Relaxed structures from a DFT study of the gas-phase reaction HfCpCl3 + Si(NH2)4 → Hf(NH2)CpCl2 + SiCl(NH2)3; second reactant: a molecular model of an amino group, surface modeled: silicon nitride

They can include metastable forms and fragments. Learned potentials proposed many of the starting structures.

The reactants' complex (5 C, 3 Cl, 13 H, 1 Hf, 4 N and 1 Si atoms, singlet), relaxed in ωB97X-D3(BJ):
27
pbc="F F F"
Hf -0.362 0.539 -0.75
C 0.343 -1.245 -2.35
H 0.301 -2.276 -2
C 1.439 -0.357 -2.231
H 2.404 -0.572 -1.774
C 1.054 0.89 -2.789
H 1.663 1.792 -2.816
C -0.273 0.765 -3.263
H -0.866 1.557 -3.715
C -0.719 -0.547 -2.981
H -1.713 -0.944 -3.18
Cl -2.153 -1.119 -0.209
Cl 1.526 1.887 0.186
Cl -1.846 2.414 -1.129
N 1.185 0.323 3.265
H 1.92 0.891 2.869
H 0.969 0.6 4.211
Si -0.066 -0.21 2.249
N 0.684 -0.923 0.802
H 0.405 -1.885 0.644
H 1.693 -0.846 0.771
N -1.025 1.039 1.469
H -0.75 1.995 1.664
H -2.032 0.953 1.518
N -1.097 -1.244 3.108
H -1.962 -1.546 2.685
H -0.722 -1.931 3.745

The products' complex (5 C, 3 Cl, 13 H, 1 Hf, 4 N and 1 Si atoms, singlet), relaxed in ωB97X-D3(BJ):
27
pbc="F F F"
Hf 0.083 0.667 -0.727
C -0.636 0.027 -3.059
H -0.002 0.34 -3.886
C -0.493 -1.169 -2.313
H 0.262 -1.937 -2.482
C -1.483 -1.174 -1.297
H -1.626 -1.95 -0.543
C -2.228 0.027 -1.412
H -3.045 0.345 -0.765
C -1.705 0.765 -2.504
H -2.043 1.748 -2.827
Cl -0.254 -2.265 2.517
Cl -0.673 2.966 -0.448
Cl 2.174 1.004 -1.927
N -0.857 0.314 1.397
H -1.071 1.252 1.718
H -1.65 -0.288 1.571
Si 0.733 -0.36 1.892
N 1.401 1.2 1.107
H 2.386 1.241 0.873
H 1.148 2.092 1.515
N 1.573 -0.25 3.359
H 1.48 -0.935 4.089
H 2.203 0.507 3.568
N 1.205 -1.107 0.326
H 0.948 -2.079 0.221
H 2.169 -0.981 0.036
